Relaxed structures: Sr3Gd4O9

One point defect at a time was put into Sr3Gd4O9: O vacancy (site 1 of 3); Gd vacancy (site 2 of 4); Gd vacancy (site 4 of 4). The perfect cell has 32 atoms. Its lattice was held, and the atoms relaxed.

Sr3Gd4O9 (R3), spin-polarized, relaxed in PBEsol:
{"group": "R3", "cell": {"a": 5.964, "c": 25.499}, "sites": [["Gd", "3a", 0, 0, 0.3024], ["Gd", "3a", 0, 0, 0.428], ["Gd", "3a", 0, 0, 0.7383], ["Gd", "3a", 0, 0, 0.8665], ["O", "9b", 0.0203, 0.6245, 0.031], ["O", "9b", 0.0661, 0.3371, 0.9174], ["O", "9b", 0.0709, 0.7314, 0.4773], ["Sr", "3a", 0, 0, 0.1718], ["Sr", "3a", 0, 0, 0.5639], ["Sr", "3a", 0, 0, 0.995]]}

A neutral O vacancy (site 1 of 3) in Sr3Gd4O9 (R3), 32-atom cell, spin-polarized, relaxed in PBEsol:
31
Lattice="-5.9639 0 0 2.9819 -5.1649 0 -2.9819 -1.7216 16.9992" pbc="T T T"
Sr -3.005 -5.15 0.113
Gd -0.032 -3.43 0.797
O -1.209 -4.808 2.104
O -4.215 -3.747 2.092
O -0.665 -1.726 2.078
Sr -3.03 -1.703 2.588
Gd -3.038 -5.159 3.37
Sr -0.069 -3.457 4.178
O 1.171 -5.561 4.772
O -4.838 -1.357 4.801
O -2.493 -3.541 4.879
Gd -3.029 -1.739 6.044
Gd -3.015 -5.342 6.601
O 1.099 -5.599 7.71
O -4.654 -1.527 7.717
Sr -5.801 -3.455 8.636
Gd -2.944 -1.651 9.335
O -0.547 -5.176 10.642
O -4.12 -3.07 10.613
O -7.123 -2.022 10.611
Sr -2.941 -5.128 11.119
Gd -5.928 -3.403 11.924
Sr -2.947 -1.692 12.656
O -4.759 -4.773 13.321
O -1.724 -3.755 13.342
O -5.339 -1.726 13.339
Gd -2.969 -5.144 14.593
Gd -5.969 -3.427 15.183
O -2.319 -6.767 16.216
O -4.737 -4.944 16.195
O -1.932 -3.752 16.217

A neutral Gd vacancy (site 2 of 4) in Sr3Gd4O9 (R3), 32-atom cell, spin-polarized, relaxed in PBEsol:
31
Lattice="-5.9639 0 0 2.9819 -5.1649 0 -2.9819 -1.7216 16.9992" pbc="T T T"
Sr -2.982 -5.165 0.079
Gd 0 -3.443 0.79
O -1.152 -4.838 2.143
O -4.18 -3.743 2.143
O -0.632 -1.748 2.143
Sr -2.982 -1.722 3.226
Gd -2.982 -5.165 3.353
Sr 0 -3.443 4.223
O 1.337 -5.382 4.774
O -2.347 -3.632 4.774
O -4.953 -1.316 4.774
Gd -2.982 -5.165 6.569
O -4.66 -5.393 8.033
O -2.341 -3.597 8.033
O -4.927 -1.339 8.033
Sr -5.964 -3.443 8.617
Gd -2.982 -1.722 9.013
Sr -2.982 -5.165 10.008
O -0.509 -5.18 10.558
O -4.205 -3.015 10.558
O -1.25 -2.134 10.558
Gd -5.964 -3.443 11.901
Sr -2.982 -1.722 12.441
O -4.927 -4.794 13.441
O -1.688 -3.666 13.441
O -5.313 -1.87 13.441
Gd -2.982 -5.165 14.493
Gd -5.964 -3.443 15.176
O -2.313 -6.726 16.224
O -4.668 -4.963 16.224
O -1.964 -3.805 16.224

A neutral Gd vacancy (site 4 of 4) in Sr3Gd4O9 (R3), 32-atom cell, spin-polarized, relaxed in PBEsol:
31
Lattice="-5.9639 0 0 2.9819 -5.1649 0 -2.9819 -1.7216 16.9992" pbc="T T T"
Sr -2.989 -5.165 0.592
Gd -0.007 -3.444 0.693
O -0.964 -4.868 1.975
O -4.259 -3.561 1.975
O -0.761 -1.903 1.975
Sr -2.989 -1.722 2.925
Sr -0.007 -3.444 4.002
O 1.058 -5.41 5.052
O -2.243 -3.383 5.052
O -4.801 -1.538 5.052
Gd -2.989 -5.165 6.168
Gd -2.989 -1.722 6.268
O 1.219 -5.595 7.904
O -2.483 -3.43 7.904
O -4.721 -1.307 7.904
Sr -0.007 -3.444 8.465
Gd -2.989 -1.722 9.362
Sr -2.989 -5.165 9.779
O -0.622 -5.139 10.586
O -4.195 -3.128 10.586
O -7.132 -2.064 10.586
Gd -5.971 -3.444 11.902
Sr -2.989 -1.722 12.657
O -4.96 -4.798 13.49
O -1.685 -3.643 13.49
O -5.304 -1.891 13.49
Gd -2.989 -5.165 14.484
Gd -5.971 -3.444 15.211
O -2.263 -6.7 16.184
O -4.68 -5.027 16.184
O -2.023 -3.77 16.184
